Relaxed point defects in Cu2InGaO4 (P-3m1)

Each is one defect in a periodic cell, named by the atoms that it adds and removes. Nearby atoms may have rearranged, and its site needn't be the most stable one. Unless it was free, the lattice is the bulk crystal's, which may come from another functional.

Ga in place of one O atom (Cu24Ga13In12O47, charge +3), loosely relaxed in r2SCAN:
96
Lattice="9.3979 5.4259 0 0 10.8517 0 0 0 11.5477" pbc="T T T"
In 3.142 5.403 0.017
In 4.691 8.111 0.05
In 3.128 10.825 0.004
In 6.253 10.827 0.026
In 7.822 13.514 0.02
In 1.567 8.104 0.064
In 4.702 13.533 0.069
O 3.072 1.79 1.16
O 1.543 4.459 1.2
O 4.702 4.509 1.188
O 3.13 7.19 1.206
O 6.307 7.2 1.163
O 9.368 7.188 1.172
O 4.688 9.926 1.184
O 7.849 9.882 1.17
O 1.525 9.962 1.166
O 6.274 12.623 1.202
O 9.387 12.611 1.184
O 7.852 15.361 1.153
Cu 0.282 3.252 2.578
Cu 3.049 1.876 2.995
Cu 4.689 4.544 3.014
Cu 1.921 4.772 3.037
Cu 3.136 7.193 3.029
Cu 6.333 7.241 2.994
Cu 1.496 9.975 2.999
Cu 4.699 9.958 3.008
Cu 7.707 9.985 3.005
Cu 6.293 12.649 3.025
Cu 9.386 12.625 3.011
Cu 7.81 15.231 2.987
Ga 9.031 6.507 3.068
O 3.12 1.865 4.838
O 4.726 4.551 4.85
O 0.003 7.216 4.847
O 6.273 7.273 4.837
O 1.537 9.932 4.843
O 4.676 9.975 4.841
O 7.789 9.957 4.845
O 7.84 15.316 4.845
O 1.645 4.563 4.873
O 3.142 7.25 4.864
O 6.267 12.669 4.861
Ga 4.743 2.746 5.802
Ga 0.012 5.434 5.774
Ga 6.274 5.434 5.78
Ga 3.188 5.479 5.849
Ga 1.575 8.101 5.815
Ga 4.659 8.18 5.809
Ga 3.122 10.873 5.774
Ga 6.219 10.892 5.821
Ga 7.825 13.512 5.832
Ga 1.742 2.828 5.891
Ga 7.673 8.243 5.875
Ga 0.003 10.672 5.899
O 1.463 0.977 6.616
O 0.006 3.507 6.603
O 7.939 6.394 6.612
O 4.748 6.375 6.748
O 3.099 9.076 6.748
O 7.832 11.717 6.747
O 4.66 11.794 6.742
O 6.296 3.64 6.754
O 3.223 3.67 6.787
O 1.574 6.318 6.764
O 0.001 8.965 6.777
O 6.195 9.093 6.772
Cu 1.471 0.951 8.497
Cu 7.927 6.387 8.498
Cu 9.397 8.918 8.504
Cu 3.231 3.635 8.62
Cu 1.578 6.332 8.607
Cu 4.716 6.361 8.595
Cu 0.018 8.932 8.612
Cu 3.108 9.027 8.6
Cu 6.195 9.066 8.609
Cu 7.818 11.717 8.59
Cu 4.686 11.783 8.594
Cu 6.256 14.444 8.599
O 7.828 6.296 10.347
O 1.565 11.717 10.343
O 0.003 3.581 10.368
O 3.169 3.605 10.44
O 1.575 6.299 10.445
O 4.701 6.322 10.432
O 0.003 8.958 10.433
O 3.117 9.005 10.446
O 6.229 9.028 10.433
O 4.69 11.747 10.437
O 7.816 11.709 10.426
O 6.26 14.428 10.439
In 9.396 16.227 11.442
In 1.585 2.674 11.451
In 6.261 5.395 11.538
In 7.809 8.108 11.47
In 9.393 10.825 11.532

Ga in place of one O atom (Cu24Ga13In12O47, charge -1), loosely relaxed in r2SCAN:
96
Lattice="9.3979 5.4259 0 0 10.8517 0 0 0 11.5477" pbc="T T T"
In 1.49 2.744 0.052
In 4.652 2.737 0.075
In 3.089 5.458 0.102
In 9.343 5.486 0.053
In 3.087 10.89 0.079
In 7.798 13.599 0.062
O 6.245 7.276 1.068
O 9.228 7.349 1.073
O 7.777 9.972 1.077
O 3.074 1.852 1.22
O 1.494 4.553 1.195
O 4.698 4.567 1.189
O 7.778 4.57 1.17
O 3.095 7.294 1.181
O 1.515 9.946 1.183
O 4.687 9.973 1.159
O 6.231 12.663 1.183
O 9.375 12.67 1.164
Cu 6.097 7.135 2.902
Cu 8.475 7.986 2.919
Cu 7.794 10.301 2.907
Cu 1.536 4.458 3.039
Cu 4.729 4.516 3.02
Cu 7.792 4.509 3.004
Cu 0.047 7.224 3.001
Cu 3.125 7.257 3.016
Cu 1.683 9.802 3.027
Cu 4.713 9.957 2.995
Cu 6.263 12.638 3.015
Cu 3.009 1.831 3.081
Ga 0.631 1.119 3.676
O 6.071 7.089 4.743
O 0.073 7.22 4.84
O 4.746 9.941 4.827
O 7.861 10.212 4.753
O 7.759 15.235 4.819
O 1.668 4.476 4.877
O 4.721 4.455 4.855
O 3.168 7.164 4.852
O 1.84 9.722 4.871
O 6.282 12.648 4.851
O 3.212 12.663 4.925
Ga 7.853 8.094 5.359
Ga 0.041 5.41 5.764
Ga 3.202 5.406 5.788
Ga 6.284 5.378 5.781
Ga 1.641 8.063 5.826
Ga 4.743 8.089 5.786
Ga 0.044 10.791 5.798
Ga 3.222 10.778 5.833
Ga 6.318 10.839 5.785
Ga 4.788 13.539 5.827
Ga 7.878 13.525 5.787
Ga 1.759 2.738 6.007
O 0.048 3.512 6.594
O 7.839 6.333 6.61
O 6.378 8.985 6.595
O 0.048 9.03 6.74
O 3.249 3.636 6.838
O 1.599 6.285 6.76
O 4.719 6.271 6.774
O 3.269 8.969 6.804
O 1.693 11.742 6.802
O 4.777 11.707 6.77
O 7.893 11.776 6.77
O 6.302 14.432 6.781
Cu 6.327 9.003 8.447
Cu 7.823 6.363 8.455
Cu 9.371 8.981 8.451
Cu 1.601 6.313 8.596
Cu 4.633 6.297 8.599
Cu 3.219 9.031 8.621
Cu 1.619 11.755 8.63
Cu 4.701 11.751 8.605
Cu 7.844 11.845 8.59
Cu 6.268 14.422 8.612
Cu 9.368 14.501 8.587
Cu 3.185 3.671 8.671
O 0.001 3.683 10.295
O 7.786 6.305 10.302
O 6.179 9.095 10.299
O 6.217 3.605 10.446
O 4.62 6.344 10.431
O 1.56 6.358 10.431
O 3.097 9.097 10.442
O 4.63 11.8 10.44
O 7.8 11.82 10.418
O 9.34 14.52 10.431
O 1.536 0.928 10.461
O 3.085 3.657 10.497
In 7.777 8.179 11.334
In 6.233 5.449 11.503
In 1.52 8.174 11.541
In 4.657 8.173 11.542
In 6.217 10.888 11.506
In 9.367 10.874 11.52

Ga in place of one O atom (Cu24Ga13In12O47, charge +2, atomic moments summing to 0.9 μB), loosely relaxed in r2SCAN:
96
Lattice="9.3979 5.4259 0 0 10.8517 0 0 0 11.5477" pbc="T T T"
In 3.111 5.441 0.049
In 6.28 10.875 0.045
In 1.495 2.641 0.111
In 6.288 5.449 0.079
In 7.894 8.085 0.064
In 1.539 8.247 0.098
In 3.107 10.874 0.07
In 7.859 13.675 0.1
O 3.161 1.847 1.182
O 1.515 4.504 1.186
O 4.697 4.533 1.172
O 7.927 4.677 1.18
O 0 7.249 1.187
O 3.125 7.281 1.173
O 6.261 7.282 1.185
O 7.869 9.938 1.178
O 4.7 9.961 1.172
O 1.469 10.101 1.172
O 6.267 12.713 1.169
Cu 0.004 0.616 1.362
Cu 3.221 1.868 3.008
Cu 1.495 4.491 3.015
Cu 4.695 4.5 3.006
Cu 7.844 4.566 3.001
Cu 0.004 7.217 3.012
Cu 3.147 7.277 3.006
Cu 6.277 7.314 3.012
Ga 9.221 7.749 3.004
Cu 7.878 9.927 3.014
Cu 1.566 9.983 2.995
Cu 4.701 9.958 3.005
Cu 6.231 12.699 3.003
O 0 1.853 4.827
O 3.166 1.856 4.842
O 4.699 4.544 4.85
O 7.841 4.543 4.838
O 0.004 7.212 4.842
O 3.137 7.249 4.847
O 6.258 7.285 4.844
O 1.568 9.965 4.834
O 4.707 9.97 4.848
O 6.268 12.675 4.847
O 1.565 4.535 4.851
O 7.831 9.965 4.856
Ga 0.007 0.003 5.774
Ga 4.713 2.741 5.817
Ga 1.597 2.755 5.799
Ga 0.005 5.447 5.829
Ga 6.259 5.445 5.763
Ga 3.147 5.453 5.808
Ga 1.58 8.143 5.768
Ga 4.691 8.169 5.811
Ga 7.814 8.184 5.837
Ga 3.147 10.873 5.758
Ga 6.255 10.88 5.81
Ga 7.828 13.566 5.768
O 1.594 0.949 6.688
O 6.283 3.645 6.745
O 7.811 6.37 6.698
O 0.006 9.011 6.703
O 3.125 9.071 6.743
O 0.006 3.631 6.755
O 3.14 3.65 6.774
O 1.58 6.34 6.762
O 4.712 6.36 6.756
O 6.261 9.074 6.775
O 4.697 11.78 6.758
O 7.828 11.765 6.764
Cu 7.372 6.554 8.49
Cu 0.006 8.547 8.5
Cu 2.016 11.987 8.485
Cu 0.012 3.646 8.596
Cu 3.076 3.639 8.621
Cu 6.297 3.66 8.59
Cu 4.703 6.341 8.599
Cu 1.587 6.366 8.608
Cu 3.117 9.079 8.59
Cu 6.291 9.062 8.619
Cu 4.691 11.749 8.597
Cu 7.819 11.793 8.609
In 9.396 5.436 9.576
O 1.696 0.985 10.319
O 7.697 6.407 10.324
O 0.001 8.922 10.335
O 0.005 3.625 10.424
O 6.295 3.666 10.431
O 4.697 6.326 10.438
O 1.581 6.402 10.446
O 3.107 9.087 10.432
O 4.699 11.75 10.43
O 7.816 11.828 10.447
O 3.051 3.62 10.46
O 6.326 9.05 10.454
In 4.694 2.742 11.512
In 0 5.466 11.519
In 4.701 8.163 11.531

Ga in place of one Cu atom (Cu23Ga13In12O48, charge +2), loosely relaxed in r2SCAN:
96
Lattice="9.3979 5.4259 0 0 10.8517 0 0 0 11.5477" pbc="T T T"
In 4.683 8.124 0.004
In 7.805 8.121 0.003
In 6.249 10.843 0
In 4.688 13.553 0.016
In 9.385 16.247 0.052
O 1.551 4.483 1.14
O 3.066 1.811 1.153
O 4.68 4.51 1.153
O 3.113 7.207 1.152
O 6.254 7.218 1.156
O 1.564 9.927 1.164
O 4.686 9.939 1.155
O 7.842 9.92 1.159
O 6.25 12.642 1.16
O 9.388 12.633 1.153
O 7.808 15.352 1.16
O 0.018 1.832 1.263
Cu 3.024 1.833 2.978
Ga 0.459 2.385 2.975
Cu 1.571 4.547 2.97
Cu 4.722 4.543 2.983
Cu 3.125 7.214 2.985
Cu 6.185 7.225 2.988
Cu 1.599 9.884 2.991
Cu 4.682 9.933 2.987
Cu 7.894 9.909 2.982
Cu 6.271 12.677 2.99
Cu 9.391 12.659 2.985
Cu 7.786 15.306 2.991
O 0.018 1.837 4.688
O 3.1 1.825 4.805
O 1.57 4.524 4.801
O 4.702 4.53 4.818
O 0.002 7.23 4.821
O 3.134 7.234 4.823
O 6.265 7.242 4.822
O 1.569 9.946 4.82
O 7.849 9.938 4.808
O 4.696 9.961 4.822
O 6.261 12.665 4.825
O 7.836 15.37 4.824
Ga 4.716 2.73 5.778
Ga 3.157 5.446 5.782
Ga 6.278 5.431 5.776
Ga 1.57 8.132 5.784
Ga 4.7 8.151 5.781
Ga 7.81 8.151 5.778
Ga 0.003 10.813 5.767
Ga 3.13 10.847 5.781
Ga 6.251 10.864 5.781
Ga 9.393 10.864 5.784
Ga 7.832 13.563 5.789
Ga 1.591 2.723 5.853
O 1.534 0.911 6.705
O 0.005 3.599 6.699
O 3.144 3.633 6.714
O 6.273 3.629 6.729
O 1.571 6.31 6.716
O 4.719 6.34 6.721
O 7.887 6.357 6.694
O 0.006 9.029 6.73
O 3.131 9.044 6.724
O 6.269 9.061 6.721
O 7.825 11.746 6.717
O 4.672 11.779 6.718
Cu 9.353 9.01 8.549
Cu 3.18 3.634 8.554
Cu 6.251 3.611 8.573
Cu 1.565 6.313 8.559
Cu 4.712 6.331 8.563
Cu 7.909 6.348 8.565
Cu 0.006 9.046 8.577
Cu 3.124 9.038 8.568
Cu 6.268 9.053 8.57
Cu 1.494 11.708 8.559
Cu 7.81 11.735 8.563
Cu 4.673 11.772 8.569
O 3.148 3.615 10.389
O 1.558 6.301 10.398
O 4.701 6.324 10.4
O 7.863 6.323 10.427
O 3.119 9.024 10.408
O 6.253 9.035 10.413
O 9.361 9.023 10.395
O 1.524 11.715 10.41
O 7.809 11.736 10.403
O 4.67 11.755 10.415
O 6.252 14.455 10.413
O 9.387 14.459 10.419
In 1.565 2.704 11.428
In 3.133 5.419 11.53
In 6.257 5.415 11.538
In 1.554 8.115 11.54
In 3.12 10.831 11.543
In 9.382 10.847 11.525
In 7.821 13.542 11.542

Ga in place of one Cu atom (Cu23Ga13In12O48, charge +1, atomic moments summing to 0.9 μB), loosely relaxed in r2SCAN:
96
Lattice="9.3979 5.4259 0 0 10.8517 0 0 0 11.5477" pbc="T T T"
In 4.683 8.124 0.005
In 7.81 8.115 0
In 6.251 10.834 0.003
In 4.686 13.547 0.018
In 9.383 16.249 0.05
O 3.082 1.801 1.14
O 1.564 4.51 1.111
O 4.679 4.509 1.149
O 3.116 7.208 1.148
O 7.836 9.921 1.148
O 9.383 12.636 1.145
O 6.249 7.214 1.152
O 9.39 7.228 1.222
O 1.566 9.924 1.162
O 4.684 9.935 1.153
O 6.253 12.638 1.156
O 7.804 15.345 1.159
Cu 3.031 1.83 2.981
Ga 0.44 2.413 2.979
Cu 4.71 4.542 2.983
Cu 1.581 4.568 2.97
Cu 3.124 7.218 2.983
Cu 6.186 7.223 2.986
Cu 1.613 9.887 2.992
Cu 4.681 9.933 2.986
Cu 7.887 9.917 2.981
Cu 6.278 12.669 2.988
Cu 9.391 12.66 2.98
Cu 7.768 15.292 2.991
O 9.392 7.233 4.743
O 3.119 1.82 4.822
O 1.585 4.55 4.831
O 4.703 4.53 4.82
O 0.003 7.239 4.819
O 3.136 7.242 4.822
O 6.261 7.241 4.822
O 1.573 9.949 4.824
O 7.848 9.944 4.817
O 4.701 9.959 4.823
O 6.267 12.663 4.823
O 7.828 15.368 4.825
Ga 1.59 2.723 5.84
Ga 4.713 2.724 5.775
Ga 0.007 5.442 5.78
Ga 3.148 5.446 5.782
Ga 6.272 5.431 5.776
Ga 1.57 8.142 5.781
Ga 7.821 8.142 5.776
Ga 4.702 8.151 5.778
Ga 3.135 10.854 5.782
Ga 6.263 10.859 5.777
Ga 7.835 13.567 5.784
Ga 9.397 16.261 5.764
O 1.547 0.911 6.715
O 0.008 3.607 6.706
O 3.149 3.628 6.722
O 6.27 3.624 6.726
O 1.571 6.34 6.724
O 4.709 6.34 6.721
O 7.858 6.345 6.71
O 0.004 9.044 6.728
O 3.137 9.05 6.724
O 6.273 9.054 6.722
O 4.693 11.769 6.722
O 7.834 11.753 6.718
Cu 3.177 3.615 8.559
Cu 1.567 6.343 8.56
Cu 4.702 6.33 8.561
Cu 7.876 6.329 8.569
Cu 3.128 9.036 8.568
Cu 6.271 9.046 8.568
Cu 9.359 9.016 8.551
Cu 0.003 9.059 8.575
Cu 1.51 11.715 8.564
Cu 7.815 11.743 8.562
Cu 4.696 11.762 8.569
Cu 6.244 14.455 8.569
O 3.141 3.601 10.392
O 1.555 6.318 10.393
O 4.7 6.322 10.398
O 7.843 6.31 10.421
O 3.121 9.024 10.407
O 6.253 9.028 10.41
O 9.365 9.02 10.392
O 1.529 11.718 10.409
O 4.682 11.744 10.412
O 7.81 11.736 10.401
O 6.245 14.449 10.408
O 9.386 14.46 10.417
In 1.555 2.699 11.466
In 3.131 5.417 11.519
In 6.254 5.406 11.542
In 1.554 8.12 11.546
In 3.118 10.832 11.541
In 9.386 10.841 11.523
In 7.816 13.546 11.54

In in place of one O atom (Cu24Ga12In13O47, charge +1), loosely relaxed in r2SCAN:
96
Lattice="9.3979 5.4259 0 0 10.8517 0 0 0 11.5477" pbc="T T T"
In 4.681 2.737 0.028
In 4.719 8.159 0.032
In 0 0.166 0.16
O 3.075 1.838 1.133
O 1.593 4.55 1.092
O 4.669 4.567 1.136
O 3.119 7.242 1.127
O 0.004 7.283 1.134
O 6.324 7.259 1.135
O 4.736 9.993 1.136
O 7.806 9.979 1.092
O 6.277 12.667 1.126
O 7.783 4.529 1.181
O 1.617 9.946 1.179
In 0.024 3.174 2.856
Cu 1.967 4.818 2.943
Cu 7.457 10.222 2.944
Cu 3.062 1.813 2.964
Cu 4.657 4.57 2.97
Cu 3.105 7.215 2.963
Cu 6.322 7.232 2.966
Cu 0.008 7.268 2.967
Cu 1.668 9.821 2.995
Cu 4.741 9.994 2.969
Cu 6.273 12.627 2.962
Cu 7.746 15.279 2.997
Cu 0.036 0.704 3.086
O 4.699 4.515 4.807
O 1.611 4.558 4.79
O 3.133 7.232 4.804
O 6.268 7.222 4.803
O 9.393 7.174 4.838
O 1.576 9.907 4.826
O 4.695 9.941 4.807
O 7.78 9.981 4.791
O 3.12 12.649 4.802
O 6.255 12.655 4.803
O 9.396 12.675 4.806
O 7.819 15.337 4.826
Ga 9.395 10.87 5.728
Ga 1.582 2.694 5.785
Ga 3.141 5.427 5.789
Ga 6.254 5.407 5.771
Ga 1.569 8.127 5.79
Ga 4.695 8.129 5.76
Ga 7.808 8.119 5.785
Ga 3.139 10.833 5.769
Ga 6.252 10.853 5.79
Ga 4.697 13.554 5.759
Ga 7.824 13.553 5.784
Ga 9.395 16.241 5.855
O 9.396 9.056 6.647
O 3.133 3.603 6.703
O 1.559 6.33 6.703
O 4.701 6.325 6.706
O 7.808 6.304 6.709
O 3.144 9.028 6.718
O 6.26 9.029 6.706
O 1.584 11.729 6.708
O 4.692 11.75 6.706
O 7.834 11.757 6.702
O 6.251 14.453 6.717
O 9.395 14.457 6.754
Cu 3.146 3.586 8.544
Cu -0.001 3.742 8.49
Cu 7.762 6.243 8.543
Cu 1.518 6.338 8.539
Cu 4.737 6.367 8.549
Cu 6.239 9.01 8.547
Cu 1.638 11.666 8.542
Cu 4.653 11.784 8.549
Cu 7.881 11.779 8.538
Cu 6.233 3.631 8.562
Cu 3.18 9.062 8.563
Cu 9.392 14.578 8.611
O 9.396 9.156 10.322
O 3.12 3.612 10.379
O 6.227 3.627 10.401
O 7.796 6.287 10.357
O 1.55 6.389 10.369
O 4.709 6.374 10.386
O 6.278 9.035 10.382
O 3.178 9.055 10.401
O 1.608 11.708 10.356
O 4.689 11.799 10.387
O 7.853 11.821 10.37
O 9.397 14.622 10.462
In 1.52 2.694 11.438
In 3.133 5.455 11.449
In 7.877 8.121 11.445
In 6.27 10.881 11.444
In 6.252 5.438 11.527
In 0.002 5.492 11.535
In 1.564 8.196 11.497
In 3.149 10.863 11.534
In 7.837 13.625 11.51

In in place of one O atom (Cu24Ga12In13O47, charge +3), loosely relaxed in r2SCAN:
96
Lattice="9.3979 5.4259 0 0 10.8517 0 0 0 11.5477" pbc="T T T"
In 3.151 5.436 0.009
In 6.269 5.422 0.009
In 3.132 10.849 0.014
In 6.254 10.86 0.021
In 7.83 13.554 0.024
In 1.572 8.136 0.064
In 4.693 8.141 0.056
In 4.711 13.563 0.071
O 9.388 7.262 1.112
O 3.082 1.819 1.154
O 1.557 4.495 1.168
O 4.703 4.537 1.193
O 7.857 4.536 1.174
O 3.134 7.218 1.206
O 6.315 7.241 1.159
O 7.854 9.917 1.162
O 1.541 9.98 1.185
O 4.7 9.958 1.193
O 9.393 12.63 1.178
O 6.282 12.651 1.205
Cu 0.1 3.44 2.406
Cu 3.088 1.852 2.99
Cu 4.689 4.538 3.019
Cu 1.919 4.703 3.021
Cu 3.135 7.188 3.03
Cu 6.285 7.268 2.991
Cu 1.564 9.894 3.013
Cu 4.711 9.957 3.018
Cu 7.582 10.059 3.008
Cu 6.292 12.632 3.03
Cu 9.383 12.616 3.007
Cu 7.772 15.172 2.998
In 9.159 6.555 3.24
O 3.126 1.825 4.834
O 6.261 7.241 4.835
O 7.76 9.941 4.848
O 9.396 12.611 4.845
O 1.643 4.523 4.856
O 4.722 4.518 4.853
O 3.138 7.216 4.866
O 1.551 9.88 4.857
O 4.673 9.942 4.852
O 6.26 12.639 4.866
O 7.829 15.281 4.851
Ga 0.003 5.4 5.761
Ga 3.181 5.443 5.844
Ga 6.265 5.4 5.788
Ga 1.573 8.065 5.824
Ga 4.652 8.142 5.817
Ga 3.126 10.838 5.782
Ga 6.214 10.864 5.835
Ga 7.821 13.482 5.836
Ga 4.74 13.564 5.808
Ga 1.736 2.787 5.874
Ga 7.665 8.21 5.874
Ga 0.004 10.646 5.922
O 1.474 0.94 6.629
O 0.001 3.475 6.579
O 7.919 6.355 6.627
O 3.212 3.634 6.778
O 1.567 6.28 6.755
O 4.74 6.338 6.752
O 3.1 9.04 6.759
O 6.188 9.057 6.774
O 7.83 11.692 6.75
O 4.657 11.763 6.751
O 9.397 14.361 6.785
O 6.29 14.459 6.763
Cu 1.489 0.922 8.504
Cu 7.906 6.348 8.506
Cu 9.397 8.938 8.47
Cu 3.239 3.636 8.611
Cu 1.582 6.332 8.596
Cu 4.724 6.351 8.598
Cu 0.018 8.941 8.622
Cu 3.113 9.021 8.609
Cu 6.178 9.064 8.608
Cu 7.816 11.726 8.59
Cu 4.682 11.778 8.6
Cu 6.257 14.446 8.608
O 0.007 3.623 10.328
O 1.574 11.73 10.348
O 3.185 3.638 10.432
O 1.59 6.34 10.432
O 7.832 6.303 10.352
O 4.716 6.351 10.436
O 0.01 9.002 10.444
O 6.223 9.064 10.429
O 4.691 11.776 10.441
O 7.813 11.75 10.424
O 6.266 14.46 10.448
O 3.125 9.033 10.453
In 1.591 2.703 11.422
In 7.813 8.135 11.427
In 0.004 5.434 11.495
In 0.007 10.837 11.473

In in place of one O atom (Cu24Ga12In13O47, charge +2, atomic moments summing to 0.9 μB), loosely relaxed in r2SCAN:
96
Lattice="9.3979 5.4259 0 0 10.8517 0 0 0 11.5477" pbc="T T T"
In 4.689 2.739 0.032
In 4.711 8.163 0.038
In 0.002 0.1 0.151
O 3.065 1.841 1.132
O 1.584 4.541 1.105
O 4.671 4.569 1.138
O 3.117 7.236 1.131
O 0.004 7.276 1.135
O 6.332 7.259 1.135
O 4.737 9.995 1.142
O 7.813 9.974 1.103
O 6.278 12.662 1.13
O 7.78 4.525 1.181
O 1.619 9.939 1.18
In 0.018 3.16 2.815
Cu 7.49 10.218 2.95
Cu 0.026 0.725 3.035
Cu 3.056 1.812 2.966
Cu 4.658 4.573 2.97
Cu 1.927 4.805 2.951
Cu 3.106 7.206 2.965
Cu 6.328 7.228 2.969
Cu 0.006 7.262 2.969
Cu 1.653 9.832 2.998
Cu 4.744 9.997 2.974
Cu 6.278 12.623 2.964
Cu 7.749 15.287 2.999
O 0 1.781 4.78
O 3.113 1.799 4.801
O 1.592 4.546 4.782
O 4.697 4.518 4.805
O 3.133 7.228 4.803
O 6.277 7.224 4.804
O 1.57 9.915 4.827
O 4.697 9.943 4.808
O 7.798 9.971 4.782
O 6.257 12.653 4.802
O 9.396 12.667 4.807
O 7.825 15.346 4.827
Ga 9.395 10.867 5.747
Ga 1.584 2.696 5.788
Ga 3.145 5.429 5.79
Ga 6.258 5.414 5.775
Ga 1.569 8.124 5.79
Ga 4.696 8.132 5.761
Ga 7.809 8.123 5.787
Ga 3.136 10.838 5.774
Ga 6.249 10.855 5.792
Ga 4.698 13.557 5.759
Ga 7.825 13.55 5.784
Ga 9.396 16.24 5.845
O 3.131 3.609 6.697
O 1.563 6.319 6.702
O 4.707 6.33 6.707
O 7.833 6.317 6.711
O 3.14 9.032 6.716
O 6.264 9.036 6.701
O 9.396 9.042 6.659
O 1.563 11.739 6.711
O 7.831 11.748 6.701
O 4.686 11.755 6.707
O 6.256 14.458 6.713
O 9.395 14.453 6.747
Cu 3.16 3.6 8.537
Cu 1.528 6.325 8.538
Cu 6.233 9.019 8.542
Cu 9.393 9.122 8.51
Cu 7.873 11.769 8.538
Cu 6.239 3.628 8.56
Cu 7.833 6.278 8.557
Cu 4.738 6.377 8.55
Cu 3.171 9.067 8.563
Cu 1.579 11.684 8.557
Cu 4.646 11.793 8.55
Cu 9.391 14.567 8.6
O 3.142 3.627 10.373
O 6.236 3.631 10.402
O 7.842 6.308 10.389
O 1.555 6.372 10.37
O 4.721 6.384 10.389
O 6.258 9.048 10.378
O 3.168 9.061 10.405
O 9.395 9.119 10.353
O 1.565 11.725 10.388
O 4.674 11.807 10.39
O 7.848 11.804 10.371
O 9.395 14.596 10.451
In 1.561 2.72 11.42
In 7.838 8.148 11.435
In 6.259 10.887 11.444
In 6.256 5.439 11.52
In 0.001 5.492 11.525
In 3.142 5.459 11.451
In 1.564 8.182 11.493
In 3.147 10.864 11.535
In 7.835 13.61 11.508

In in place of one Cu atom (Cu23Ga12In13O48, charge +2), loosely relaxed in r2SCAN:
96
Lattice="9.3979 5.4259 0 0 10.8517 0 0 0 11.5477" pbc="T T T"
In 6.257 5.399 0.016
In 4.685 8.119 0.032
In 3.121 10.824 0.022
In 9.389 10.84 0.009
In 4.696 13.544 0.043
In 9.387 16.225 0.017
O 0.002 1.826 1.085
O 3.062 1.813 1.148
O 1.568 4.469 1.139
O 6.291 7.227 1.148
O 4.673 4.511 1.164
O 3.112 7.19 1.158
O 1.557 9.917 1.164
O 4.7 9.936 1.165
O 7.826 9.894 1.152
O 6.264 12.622 1.165
O 9.389 12.633 1.157
O 7.821 15.343 1.163
In 0.194 2.606 2.948
Cu 3.054 1.843 2.979
Cu 4.684 4.54 2.992
Cu 1.731 4.653 2.967
Cu 3.099 7.189 2.989
Cu 6.27 7.249 2.982
Cu 0 7.253 2.989
Cu 1.581 9.871 2.993
Cu 4.709 9.949 2.994
Cu 7.754 9.962 2.976
Cu 6.286 12.642 2.993
Cu 7.813 15.306 2.993
O 0.004 1.833 4.825
O 3.104 1.825 4.81
O 1.584 4.54 4.797
O 4.699 4.531 4.823
O 0.001 7.233 4.824
O 3.134 7.232 4.823
O 6.279 7.246 4.819
O 1.568 9.939 4.825
O 7.836 9.942 4.8
O 4.701 9.958 4.826
O 6.264 12.659 4.827
O 7.833 15.366 4.826
Ga 4.711 2.723 5.774
Ga 3.156 5.45 5.796
Ga 6.273 5.426 5.776
Ga 0.004 5.45 5.776
Ga 1.572 8.135 5.788
Ga 4.699 8.147 5.776
Ga 7.808 8.142 5.836
Ga 0.001 10.811 5.78
Ga 3.132 10.845 5.778
Ga 6.248 10.87 5.792
Ga 7.83 13.562 5.79
Ga 1.6 2.714 5.873
O 1.553 0.895 6.715
O 0.012 3.637 6.701
O 3.146 3.633 6.718
O 6.267 3.621 6.728
O 1.572 6.32 6.721
O 4.721 6.343 6.725
O 7.857 6.331 6.711
O 0.003 9.028 6.73
O 3.138 9.042 6.727
O 6.266 9.061 6.72
O 7.828 11.741 6.719
O 4.675 11.774 6.723
Cu 9.381 9.109 8.538
Cu 3.203 3.626 8.552
Cu 6.242 3.614 8.578
Cu 1.544 6.305 8.564
Cu 4.738 6.338 8.571
Cu 7.851 6.269 8.558
Cu 0.002 9.032 8.573
Cu 3.139 9.04 8.578
Cu 6.225 9.056 8.559
Cu 1.544 11.663 8.556
Cu 7.836 11.716 8.567
Cu 4.653 11.77 8.576
O 3.175 3.61 10.382
O 1.554 6.297 10.404
O 4.716 6.327 10.413
O 7.839 6.28 10.401
O 3.13 9.019 10.422
O 6.221 9.037 10.393
O 9.379 9.057 10.372
O 1.546 11.688 10.394
O 7.821 11.722 10.409
O 4.664 11.753 10.423
O 6.247 14.445 10.423
O 9.388 14.432 10.411
In 1.581 2.696 11.38
In 7.798 8.121 11.441
In 3.139 5.412 11.511
In 1.559 8.111 11.542
In 6.245 10.836 11.53
In 7.819 13.537 11.543
